Relaxed structures: P63/mcm Zr5Si3(10-10) on P-6m2 WC(10-11)

2 cells of Zr5Si3(10-10) on 8 of WC(10-11), with [1-210] along [11-2-3]; the film is strained by +1.7% and −2.3% in the plane and +0.1% along its normal. The learned potential PET-MAD placed the film on the substrate, for up to three pairs of terminations. DFT then relaxed up to 6 Å on each side of the interface, with the rest of the substrate held and the rest of the film rigid, and the same atoms of each slab alone.

The interface (56 C, 24 Si, 56 W and 40 Zr atoms), relaxed in r2SCAN+rVV10:
176
Lattice="-2.9049 7.5774 0 -10.1672 -3.7887 0 0 0 40.32" pbc="T T F"
C -10.17 -0.844 7.449
C -7.265 -0.844 7.449
C -4.36 -0.844 7.449
C -11.622 2.945 7.449
C -8.717 2.945 7.449
C -5.812 2.945 7.449
C -2.908 2.945 7.449
C -4.36 6.734 7.449
W -8.713 -2.392 7.735
W -10.165 1.397 7.735
W -7.26 1.397 7.735
W -4.355 1.397 7.735
W -1.45 1.397 7.735
W -8.713 5.185 7.735
W -5.808 5.185 7.735
W -2.903 5.185 7.735
C -10.168 -2.931 9.292
C -11.62 0.858 9.292
C -8.715 0.858 9.292
C -5.81 0.858 9.292
C -2.905 0.858 9.292
C -10.168 4.646 9.292
C -7.263 4.646 9.292
C -4.358 4.646 9.292
W -10.168 -0.765 9.584
W -7.263 -0.765 9.584
W -4.358 -0.765 9.584
W -11.62 3.023 9.584
W -8.716 3.023 9.584
W -5.81 3.023 9.584
W -2.906 3.023 9.584
W -4.358 6.812 9.584
C -8.716 -1.276 11.187
C -5.811 -1.276 11.187
C -10.169 2.512 11.187
C -7.264 2.513 11.187
C -4.359 2.512 11.187
C -1.454 2.512 11.187
C -5.811 6.301 11.187
C -2.906 6.301 11.187
W -10.167 -2.887 11.491
W -11.62 0.901 11.491
W -8.715 0.901 11.491
W -5.81 0.901 11.491
W -2.905 0.901 11.491
W -10.167 4.69 11.491
W -7.262 4.69 11.491
W -4.357 4.69 11.491
C -10.167 0.393 13.07
C -7.262 0.393 13.07
C -4.357 0.393 13.07
C -1.452 0.393 13.07
C -11.62 4.182 13.07
C -8.715 4.182 13.07
C -5.81 4.182 13.07
C -2.905 4.182 13.07
W -8.715 -1.223 13.383
W -5.81 -1.223 13.383
W -10.167 2.566 13.383
W -7.262 2.566 13.383
W -4.357 2.566 13.383
W -1.452 2.566 13.383
W -5.81 6.355 13.383
W -2.905 6.355 13.383
C -10.159 -1.731 14.949
C -11.615 2.053 14.947
C -2.909 2.061 14.945
C -4.364 5.848 14.94
C -7.259 -1.729 14.97
C -8.707 2.063 14.968
C -5.817 2.065 14.955
C -7.268 5.855 14.975
W -1.459 0.447 15.245
W -2.909 4.235 15.242
W -10.157 0.444 15.257
W -7.262 0.445 15.271
W -4.362 0.449 15.263
W -11.611 4.229 15.251
W -8.712 4.24 15.278
W -5.826 4.243 15.259
C -8.706 -0.066 16.846
C -5.816 -0.05 16.841
C -2.917 -0.041 16.833
C -10.152 3.709 16.83
C -4.363 3.734 16.784
C -1.446 3.717 16.801
C -2.901 7.506 16.768
C -7.271 3.754 16.885
W -10.151 -1.689 17.137
W -11.623 2.075 17.134
W -2.905 2.118 17.133
W -4.377 5.915 17.128
W -7.263 -1.696 17.189
W -8.702 2.108 17.186
W -5.832 2.137 17.156
W -7.264 5.933 17.208
C -8.74 -2.213 18.75
C -1.392 1.599 18.715
C -10.164 1.522 18.776
C -7.265 1.702 18.824
C -4.393 1.666 18.773
C -2.957 5.368 18.763
C -5.768 5.482 18.773
W -10.259 3.658 18.949
W -1.467 3.743 18.933
W -4.353 3.791 18.883
C -8.718 5.399 18.885
W -2.909 7.489 18.867
W -8.66 -0.03 19.019
W -5.869 0.053 18.962
W -2.903 0.093 19.005
W -7.192 3.859 19.081
Zr -10.165 -2 20.761
Zr -4.475 5.938 20.814
Zr -4.758 -0.65 21.223
Zr -9.995 1.142 21.248
Zr -7.367 1.877 21.246
Zr -4.695 2.416 21.218
Zr -9.427 4.556 21.189
Si -11.964 3.103 21.41
Zr -2.351 3.865 21.58
Si -7.832 -0.711 21.798
Si -2.517 0.864 21.778
Si -6.711 4.494 21.924
Si -10.561 -0.932 23.357
Si -5.562 0.888 23.401
Si -9.146 2.88 23.387
Si -4.195 4.689 23.391
Zr -8.441 -2.771 23.686
Zr -0.747 -0.038 23.678
Zr -5.86 -1.897 23.794
Zr -3.28 -0.982 23.771
Zr -8.266 0.487 24.347
Zr -11.546 1.47 24.259
Zr -3.136 2.313 24.282
Zr -6.426 3.261 24.371
Zr -10.383 -1.466 26.048
Si -7.46 -1.523 26.047
Zr -5.299 0.429 26.048
Si -2.377 0.371 26.047
Zr -9.341 3.35 26.047
Si -12.264 3.408 26.046
Zr -4.258 5.244 26.047
Si -7.18 5.302 26.046
Zr -8.219 0.457 27.8
Zr -11.504 1.426 27.799
Zr -3.136 2.352 27.8
Zr -6.421 3.321 27.799
Zr -8.409 -2.847 28.361
Zr -5.868 -1.899 28.363
Zr -3.325 -0.952 28.361
Zr -0.784 -0.004 28.363
Si -10.563 -1.019 28.729
Si -5.479 0.876 28.729
Si -9.162 2.901 28.727
Si -4.078 4.796 28.727
Si -7.707 -0.901 30.292
Si -2.623 0.994 30.292
Si -12.02 2.786 30.294
Si -6.937 4.68 30.294
Zr -9.863 0.943 30.609
Zr -7.322 1.892 30.608
Zr -4.779 2.837 30.609
Zr -2.238 3.786 30.608
Zr -10.05 -2.361 31.231
Zr -4.967 -0.467 31.231
Zr -9.676 4.246 31.232
Zr -4.593 6.14 31.232
Si -10.806 -0.392 32.88
Zr -7.939 -0.299 32.886
Si -5.722 1.503 32.88
Zr -2.855 1.595 32.886
Zr -11.795 2.181 32.888
Si -8.927 2.276 32.88
Zr -6.712 4.076 32.888
Si -3.843 4.17 32.88

The strained slab of P63/mcm Zr5Si3(10-10) alone (24 Si and 40 Zr atoms), relaxed in r2SCAN+rVV10:
64
Lattice="-2.9049 7.5774 0 -10.1672 -3.7887 0 0 0 25.6" pbc="T T F"
Zr -10.085 -2.283 6.877
Zr -5.002 -0.388 6.877
Zr -9.664 4.123 6.877
Zr -4.58 6.017 6.877
Zr -9.874 0.92 7.335
Zr -7.332 1.867 7.313
Zr -4.791 2.814 7.335
Zr -2.249 3.761 7.313
Si -7.695 -0.937 7.533
Si -2.611 0.958 7.533
Si -12.053 2.777 7.533
Si -6.97 4.671 7.532
Si -10.584 -1.014 9.243
Si -5.5 0.88 9.243
Si -9.164 2.854 9.243
Si -4.08 4.748 9.243
Zr -8.421 -2.869 9.564
Zr -5.88 -1.922 9.569
Zr -3.338 -0.975 9.564
Zr -0.796 -0.027 9.569
Zr -8.223 0.416 10.127
Zr -11.525 1.424 10.127
Zr -3.139 2.31 10.127
Zr -6.441 3.318 10.127
Zr -10.395 -1.488 11.889
Si -7.472 -1.546 11.889
Si -2.389 0.348 11.889
Zr -5.311 0.406 11.889
Zr -9.353 3.327 11.889
Si -12.276 3.385 11.888
Zr -4.27 5.221 11.889
Si -7.192 5.279 11.888
Zr -8.231 0.435 13.642
Zr -11.516 1.404 13.641
Zr -3.148 2.329 13.642
Zr -6.433 3.298 13.641
Zr -8.421 -2.869 14.203
Zr -5.88 -1.922 14.205
Zr -3.337 -0.975 14.203
Zr -0.796 -0.027 14.205
Si -10.575 -1.041 14.571
Si -5.491 0.853 14.571
Si -9.174 2.879 14.569
Si -4.09 4.773 14.569
Si -7.719 -0.923 16.133
Si -2.635 0.971 16.133
Si -12.032 2.763 16.136
Si -6.949 4.657 16.136
Zr -9.875 0.92 16.45
Zr -7.334 1.869 16.45
Zr -4.791 2.814 16.45
Zr -2.251 3.763 16.45
Zr -10.062 -2.384 17.073
Zr -4.979 -0.49 17.073
Zr -9.688 4.223 17.074
Zr -4.605 6.117 17.074
Si -10.818 -0.414 18.721
Zr -7.951 -0.322 18.728
Si -5.734 1.48 18.721
Zr -2.868 1.573 18.728
Zr -11.807 2.159 18.729
Si -8.939 2.253 18.722
Zr -6.724 4.053 18.729
Si -3.856 4.148 18.722

The interface (56 C, 24 Si, 56 W and 40 Zr atoms), relaxed in r2SCAN+rVV10:
176
Lattice="-2.9049 7.5774 0 -10.1672 -3.7887 0 0 0 40.32" pbc="T T F"
C -10.17 -0.844 7.349
C -7.265 -0.844 7.349
C -4.36 -0.844 7.349
C -11.622 2.945 7.349
C -8.717 2.945 7.349
C -5.812 2.945 7.349
C -2.908 2.945 7.349
C -4.36 6.734 7.349
W -8.713 -2.392 7.635
W -10.165 1.397 7.635
W -7.26 1.397 7.635
W -4.355 1.397 7.635
W -1.45 1.397 7.635
W -8.713 5.185 7.635
W -5.808 5.185 7.635
W -2.903 5.185 7.635
C -10.168 -2.931 9.192
C -11.62 0.858 9.192
C -8.715 0.858 9.192
C -5.81 0.858 9.192
C -2.905 0.858 9.192
C -10.168 4.646 9.192
C -7.263 4.646 9.192
C -4.358 4.646 9.192
W -10.168 -0.765 9.484
W -7.263 -0.765 9.484
W -4.358 -0.765 9.484
W -11.62 3.023 9.484
W -8.716 3.023 9.484
W -5.81 3.023 9.484
W -2.906 3.023 9.484
W -4.358 6.812 9.484
C -8.716 -1.276 11.087
C -5.811 -1.276 11.087
C -10.169 2.512 11.087
C -7.264 2.513 11.087
C -4.359 2.512 11.087
C -1.454 2.512 11.087
C -5.811 6.301 11.087
C -2.906 6.301 11.087
W -10.167 -2.887 11.391
W -11.62 0.901 11.391
W -8.715 0.901 11.391
W -5.81 0.901 11.391
W -2.905 0.901 11.391
W -10.167 4.69 11.391
W -7.262 4.69 11.391
W -4.357 4.69 11.391
C -10.167 0.393 12.97
C -7.262 0.393 12.97
C -4.357 0.393 12.97
C -1.452 0.393 12.97
C -11.62 4.182 12.97
C -8.715 4.182 12.97
C -5.81 4.182 12.97
C -2.905 4.182 12.97
W -8.715 -1.223 13.284
W -5.81 -1.223 13.284
W -10.167 2.566 13.284
W -7.262 2.566 13.284
W -4.357 2.566 13.284
W -1.452 2.566 13.284
W -5.81 6.355 13.284
W -2.905 6.355 13.284
C -10.166 -1.727 14.856
C -7.262 -1.731 14.859
C -11.62 2.056 14.855
C -8.713 2.059 14.856
C -5.81 2.061 14.854
C -2.905 2.063 14.854
C -7.26 5.849 14.862
C -4.36 5.851 14.865
W -10.169 0.447 15.16
W -7.263 0.445 15.157
W -4.357 0.446 15.153
W -1.453 0.445 15.157
W -11.618 4.235 15.153
W -8.712 4.237 15.157
W -5.814 4.24 15.161
W -2.909 4.239 15.16
C -8.702 -0.065 16.747
C -5.808 -0.054 16.711
C -2.908 -0.061 16.707
C -10.171 3.716 16.699
C -7.257 3.731 16.726
C -4.369 3.747 16.738
C -1.46 3.733 16.735
C -2.908 7.513 16.709
W -8.708 2.1 17.045
W -2.908 2.126 17.044
W -10.142 -1.659 17.054
W -7.253 -1.673 17.069
W -11.643 2.094 17.059
W -5.817 2.121 17.056
W -7.265 5.904 17.07
W -4.369 5.904 17.079
C -10.188 1.568 18.581
C -7.296 1.634 18.632
C -1.45 1.611 18.556
C -8.678 -2.171 18.657
C -4.359 1.61 18.673
C -8.708 5.375 18.732
C -5.83 5.439 18.743
W -10.173 -3.754 18.817
W -5.803 0.035 18.838
W -2.921 0.027 18.836
W -10.208 3.725 18.798
C -2.917 5.389 18.827
W -11.56 -0.042 18.923
W -8.67 0.004 18.94
W -7.271 3.76 18.87
W -4.297 3.761 18.874
Si -1.532 1.542 20.566
Si -10.426 1.712 20.584
Si -5.559 3.6 20.948
Zr -7.444 5.732 20.897
Zr -4.692 6.208 20.935
Si -6.907 -0.165 21.011
Zr -4.295 1.191 21.223
Zr -9.978 4.752 21.189
Zr -7.822 2.276 21.364
Zr -12.408 3.574 21.417
Zr -2.617 4.077 21.531
Zr -9.538 -0.695 21.688
Si -3.551 -0.705 23.318
Zr -1.44 1.227 23.399
Zr -10.532 2.186 23.4
Si -8.353 4.161 23.37
Si -3.353 6.001 23.441
Si -8.63 -2.577 23.492
Zr -6.473 -0.688 23.489
Zr -5.482 4.092 23.477
Zr -4.322 1.246 25.139
Zr -7.616 2.188 25.148
Zr -9.429 -0.652 25.196
Zr -2.531 4.074 25.172
Zr -12.51 3.608 25.717
Zr -9.968 4.555 25.717
Zr -7.426 5.503 25.717
Zr -4.884 6.45 25.717
Si -6.68 -0.233 26.096
Si -1.596 1.662 26.096
Si -10.354 1.768 26.096
Si -5.27 3.662 26.096
Si -8.902 -2.02 27.638
Si -3.819 -0.125 27.638
Si -8.132 3.556 27.639
Si -3.048 5.45 27.639
Zr -11.057 -0.179 28.019
Zr -8.516 0.769 28.018
Zr -5.974 1.715 28.019
Zr -3.433 2.663 28.018
Zr -6.164 -1.595 28.578
Zr -1.081 0.299 28.578
Zr -10.87 3.13 28.577
Zr -5.786 5.024 28.577
Zr -9.085 -1.566 30.291
Zr -4.002 0.328 30.291
Si -6.91 0.363 30.346
Si -10.124 1.172 30.346
Si -1.826 2.257 30.346
Zr -7.953 3.103 30.291
Si -5.04 3.066 30.346
Zr -2.869 4.997 30.291
Zr -6.165 -1.588 32.125
Zr -1.081 0.306 32.125
Zr -10.869 3.126 32.126
Zr -5.785 5.02 32.126
Zr -11.059 -0.175 32.619
Zr -8.518 0.768 32.611
Zr -5.975 1.719 32.619
Zr -3.435 2.662 32.611
Si -8.911 -2.011 32.954
Si -3.827 -0.117 32.954
Si -8.128 3.546 32.958
Si -3.044 5.441 32.958

The strained slab of P63/mcm Zr5Si3(10-10) alone (24 Si and 40 Zr atoms), relaxed in r2SCAN+rVV10:
64
Lattice="-2.9049 7.5774 0 -10.1672 -3.7887 0 0 0 25.6" pbc="T T F"
Si -6.601 -0.226 6.695
Si -1.517 1.668 6.695
Si -10.296 1.817 6.695
Si -5.212 3.711 6.695
Zr -12.442 3.638 7.049
Zr -7.358 5.532 7.049
Zr -9.9 4.584 7.068
Zr -4.816 6.478 7.068
Zr -9.355 -0.619 7.565
Zr -4.272 1.275 7.564
Zr -7.541 2.21 7.564
Zr -2.458 4.104 7.564
Si -8.608 -2.585 9.327
Si -3.524 -0.691 9.327
Si -8.288 4.176 9.327
Si -3.204 6.071 9.327
Zr -6.417 -0.699 9.37
Zr -1.333 1.196 9.37
Zr -10.479 2.289 9.371
Zr -5.395 4.183 9.371
Zr -9.354 -0.621 11.084
Zr -4.27 1.274 11.084
Zr -7.542 2.212 11.085
Zr -2.458 4.107 11.085
Zr -12.441 3.637 11.65
Zr -9.899 4.583 11.649
Zr -7.357 5.531 11.65
Zr -4.816 6.478 11.649
Si -6.611 -0.205 12.029
Si -1.528 1.69 12.029
Si -10.285 1.796 12.028
Si -5.201 3.69 12.028
Si -8.834 -1.992 13.57
Si -3.75 -0.097 13.57
Si -8.063 3.584 13.571
Si -2.979 5.478 13.571
Zr -10.989 -0.151 13.952
Zr -8.448 0.797 13.95
Zr -5.905 1.744 13.952
Zr -3.364 2.691 13.95
Zr -6.096 -1.567 14.51
Zr -1.012 0.327 14.51
Zr -10.801 3.158 14.51
Zr -5.717 5.053 14.51
Zr -9.017 -1.538 16.223
Zr -3.933 0.356 16.223
Zr -7.884 3.131 16.223
Zr -2.8 5.025 16.223
Si -6.841 0.391 16.278
Si -10.055 1.2 16.278
Si -1.758 2.285 16.278
Si -4.972 3.094 16.278
Zr -6.097 -1.56 18.058
Zr -1.013 0.334 18.058
Zr -10.8 3.154 18.058
Zr -5.717 5.048 18.058
Zr -8.45 0.796 18.543
Zr -3.366 2.69 18.543
Zr -10.99 -0.147 18.552
Zr -5.907 1.747 18.552
Si -8.842 -1.983 18.886
Si -3.759 -0.089 18.886
Si -8.06 3.574 18.89
Si -2.976 5.469 18.89

The interface (56 C, 24 Si, 56 W and 40 Zr atoms), relaxed in r2SCAN+rVV10:
176
Lattice="-2.9049 7.5774 0 -10.1672 -3.7887 0 0 0 40.32" pbc="T T F"
C -10.17 -0.844 7.455
C -7.265 -0.844 7.455
C -4.36 -0.844 7.455
C -11.622 2.945 7.455
C -8.717 2.945 7.455
C -5.812 2.945 7.455
C -2.908 2.945 7.455
C -4.36 6.734 7.455
W -8.713 -2.392 7.741
W -10.165 1.397 7.741
W -7.26 1.397 7.741
W -4.355 1.397 7.741
W -1.45 1.397 7.741
W -8.713 5.185 7.741
W -5.808 5.185 7.741
W -2.903 5.185 7.741
C -10.168 -2.931 9.297
C -11.62 0.858 9.297
C -8.715 0.858 9.297
C -5.81 0.858 9.297
C -2.905 0.858 9.297
C -10.168 4.646 9.297
C -7.263 4.646 9.297
C -4.358 4.646 9.297
W -10.168 -0.765 9.59
W -7.263 -0.765 9.59
W -4.358 -0.765 9.59
W -11.62 3.023 9.59
W -8.716 3.023 9.59
W -5.81 3.023 9.59
W -2.906 3.023 9.59
W -4.358 6.812 9.59
C -8.716 -1.276 11.193
C -5.811 -1.276 11.193
C -10.169 2.512 11.193
C -7.264 2.513 11.193
C -4.359 2.512 11.193
C -1.454 2.512 11.193
C -5.811 6.301 11.193
C -2.906 6.301 11.193
W -10.167 -2.887 11.497
W -11.62 0.901 11.497
W -8.715 0.901 11.497
W -5.81 0.901 11.497
W -2.905 0.901 11.497
W -10.167 4.69 11.497
W -7.262 4.69 11.497
W -4.357 4.69 11.497
C -10.167 0.393 13.076
C -7.262 0.393 13.076
C -4.357 0.393 13.076
C -1.452 0.393 13.076
C -11.62 4.182 13.076
C -8.715 4.182 13.076
C -5.81 4.182 13.076
C -2.905 4.182 13.076
W -8.715 -1.223 13.389
W -5.81 -1.223 13.389
W -10.167 2.566 13.389
W -7.262 2.566 13.389
W -4.357 2.566 13.389
W -1.452 2.566 13.389
W -5.81 6.355 13.389
W -2.905 6.355 13.389
C -10.167 -1.734 14.969
C -7.263 -1.721 14.96
C -11.62 2.059 14.959
C -8.717 2.062 14.953
C -5.809 2.064 14.967
C -2.901 2.052 14.964
C -4.353 5.849 14.963
C -7.265 5.858 14.964
W -10.166 0.438 15.263
W -1.45 0.443 15.271
W -7.266 0.455 15.264
W -4.358 0.453 15.272
W -11.623 4.234 15.263
W -8.717 4.244 15.259
W -5.81 4.242 15.26
W -2.901 4.228 15.262
C -2.905 -0.067 16.844
C -8.723 -0.046 16.837
C -10.169 3.746 16.812
C -4.358 3.732 16.801
C -1.439 3.696 16.831
C -7.261 3.755 16.832
C -5.817 -0.028 16.851
C -2.904 7.512 16.861
W -11.617 2.101 17.145
W -8.721 2.133 17.142
W -10.159 -1.701 17.189
W -7.265 -1.649 17.159
W -5.819 2.149 17.168
W -2.898 2.084 17.168
W -7.28 5.914 17.164
W -4.349 5.896 17.159
C -8.662 -2.184 18.744
C -5.854 -2.117 18.743
C -10.179 1.627 18.724
C -4.367 1.65 18.737
C -7.299 1.675 18.749
C -5.808 5.379 18.747
C -2.852 5.425 18.656
C -1.462 1.522 18.764
W -10.166 3.806 18.93
W -4.264 3.797 18.948
W -11.579 -0.075 18.989
W -2.971 -0.07 19.015
W -8.734 0.048 18.976
W -5.813 0.045 18.997
W -7.362 3.853 18.989
W -12.989 3.738 19.071
Zr -7.178 -1.586 20.744
Si -4.455 1.504 20.727
Si -7.669 1.851 20.695
Si -9.917 -0.768 21.03
Zr -10.816 1.972 20.955
Zr -5.672 4.688 21.016
Zr -1.695 1.179 21.107
Si -2.834 3.881 21.097
Zr -8.595 3.836 22.532
Zr -3.973 -0.712 22.648
Zr -9.086 -2.76 22.723
Zr -3.54 5.905 22.769
Zr -6.244 1.527 23.049
Zr -8.777 0.606 23.094
Zr -11.373 -0.295 23.297
Zr -3.778 2.542 23.26
Si -6.657 -1.261 23.527
Si -1.646 0.703 23.726
Si -10.926 2.452 23.653
Si -5.944 4.333 23.682
Si -4.444 0.57 25.144
Si -8.105 2.566 25.094
Si -9.514 -1.306 25.156
Si -3.056 4.476 25.183
Zr -10.265 4.413 25.527
Zr -7.754 5.365 25.536
Zr -12.815 3.474 25.559
Zr -5.21 6.304 25.566
Zr -7.184 0.143 26.093
Zr -10.469 1.112 26.094
Zr -2.1 2.037 26.093
Zr -5.385 3.006 26.094
Zr -9.347 -1.78 27.847
Si -6.425 -1.838 27.846
Zr -4.264 0.114 27.847
Si -1.341 0.057 27.846
Zr -8.306 3.035 27.846
Si -11.228 3.093 27.845
Zr -3.222 4.93 27.846
Si -6.144 4.988 27.845
Zr -7.183 0.14 29.592
Zr -10.474 1.115 29.59
Zr -2.099 2.034 29.592
Zr -5.39 3.009 29.59
Zr -12.821 3.471 30.17
Zr -10.279 4.417 30.168
Zr -7.737 5.365 30.17
Zr -5.195 6.311 30.168
Si -9.539 -1.297 30.504
Si -4.455 0.598 30.504
Si -8.115 2.553 30.501
Si -3.032 4.447 30.501
Si -6.668 -1.22 32.154
Si -1.584 0.674 32.154
Si -10.987 2.479 32.153
Si -5.904 4.374 32.153
Zr -11.372 -0.316 32.431
Zr -8.827 0.631 32.432
Zr -6.288 1.578 32.431
Zr -3.743 2.525 32.432
Zr -9.035 -2.633 32.865
Zr -3.952 -0.739 32.865
Zr -8.623 3.894 32.861
Zr -3.539 5.789 32.861

The strained slab of P63/mcm Zr5Si3(10-10) alone (24 Si and 40 Zr atoms), relaxed in r2SCAN+rVV10:
64
Lattice="-2.9049 7.5774 0 -10.1672 -3.7887 0 0 0 25.6" pbc="T T F"
Si -9.753 -0.678 6.843
Zr -6.871 -0.63 6.848
Si -4.67 1.217 6.843
Zr -1.787 1.264 6.848
Zr -10.754 1.885 6.848
Si -7.871 1.935 6.843
Zr -5.671 3.781 6.849
Si -2.788 3.829 6.843
Zr -9.001 -2.667 8.523
Zr -3.917 -0.772 8.523
Zr -8.623 3.924 8.523
Zr -3.54 5.818 8.523
Zr -11.354 -0.319 9.124
Zr -8.812 0.628 9.128
Zr -6.27 1.575 9.124
Zr -3.728 2.523 9.128
Si -6.65 -1.221 9.453
Si -1.566 0.673 9.453
Si -10.974 2.477 9.453
Si -5.89 4.372 9.454
Si -9.514 -1.327 11.026
Si -4.43 0.568 11.026
Si -8.11 2.584 11.025
Si -3.026 4.478 11.025
Zr -12.806 3.47 11.394
Zr -10.264 4.417 11.394
Zr -7.722 5.365 11.394
Zr -5.181 6.312 11.394
Zr -7.169 0.144 11.958
Zr -10.454 1.113 11.958
Zr -2.086 2.038 11.958
Zr -5.371 3.007 11.958
Zr -9.333 -1.779 13.711
Si -6.41 -1.837 13.71
Zr -4.249 0.115 13.711
Si -1.326 0.058 13.71
Zr -8.291 3.036 13.71
Si -11.213 3.094 13.71
Zr -3.207 4.931 13.71
Si -6.13 4.989 13.71
Zr -7.168 0.141 15.456
Zr -10.459 1.116 15.454
Zr -2.084 2.035 15.456
Zr -5.375 3.01 15.454
Zr -12.806 3.472 16.034
Zr -10.264 4.418 16.032
Zr -7.723 5.366 16.034
Zr -5.18 6.312 16.032
Si -9.524 -1.296 16.368
Si -4.44 0.599 16.368
Si -8.1 2.554 16.366
Si -3.017 4.448 16.366
Si -6.653 -1.219 18.018
Si -1.569 0.675 18.018
Si -10.972 2.48 18.017
Si -5.889 4.375 18.017
Zr -11.357 -0.316 18.295
Zr -8.812 0.632 18.296
Zr -6.273 1.579 18.295
Zr -3.728 2.526 18.296
Zr -9.021 -2.632 18.729
Zr -3.937 -0.738 18.729
Zr -8.608 3.895 18.726
Zr -3.524 5.79 18.726
